Relaxed crystal structures

K2PdC2 (P-3m1), relaxed in r2SCAN+rVV10:
{"group": "P-3m1", "cell": {"a": 5.064, "c": 5.253}, "sites": [["K", "2d", "1/3", "2/3", 0.2837], ["Pd", "1a", 0, 0, 0], ["C", "2c", 0, 0, 0.3799]]}

KC3F (P-3m1), relaxed in r2SCAN+rVV10:
{"group": "P-3m1", "cell": {"a": 4.264, "c": 8.829}, "sites": [["K", "2d", "1/3", "2/3", 0.3498], ["F", "2d", "1/3", "2/3", 0.6452], ["C", "6g", 0.3334, 0, 0]]}

K4NiPdC4 (P-3m1), relaxed in r2SCAN+rVV10:
{"group": "P-3m1", "cell": {"a": 5.073, "c": 10.14}, "sites": [["K", "2d", "1/3", "2/3", 0.1444], ["K", "2d", "1/3", "2/3", 0.6408], ["Pd", "1a", 0, 0, 0], ["Ni", "1b", 0, 0, 0.5], ["C", "2c", 0, 0, 0.1964], ["C", "2c", 0, 0, 0.3216]]}

KNaPdC2 (P-3m1), relaxed in r2SCAN+rVV10:
{"group": "P-3m1", "cell": {"a": 4.8, "c": 10.489}, "sites": [["K", "2d", "1/3", "2/3", 0.1486], ["Na", "2d", "1/3", "2/3", 0.6281], ["Pd", "1a", 0, 0, 0], ["Pd", "1b", 0, 0, 0.5], ["C", "2c", 0, 0, 0.1907], ["C", "2c", 0, 0, 0.3109]]}

KAl(CO3)2 (P-3m1), relaxed in r2SCAN+rVV10:
{"group": "P-3m1", "cell": {"a": 4.826, "c": 6.693}, "sites": [["K", "1b", 0, 0, 0.5], ["Al", "1a", 0, 0, 0], ["C", "2d", "1/3", "2/3", 0.161], ["O", "6i", 0.1804, 0.8196, 0.1688]]}

KAl(CO3)2 (R-3m), relaxed in r2SCAN+rVV10:
{"group": "R-3m", "cell": {"a": 4.826, "c": 16.213}, "sites": [["Al", "3a", 0, 0, 0], ["K", "3b", 0, 0, 0.5], ["C", "6c", 0, 0, 0.267], ["O", "18h", 0.8196, 0.1804, 0.0693]]}
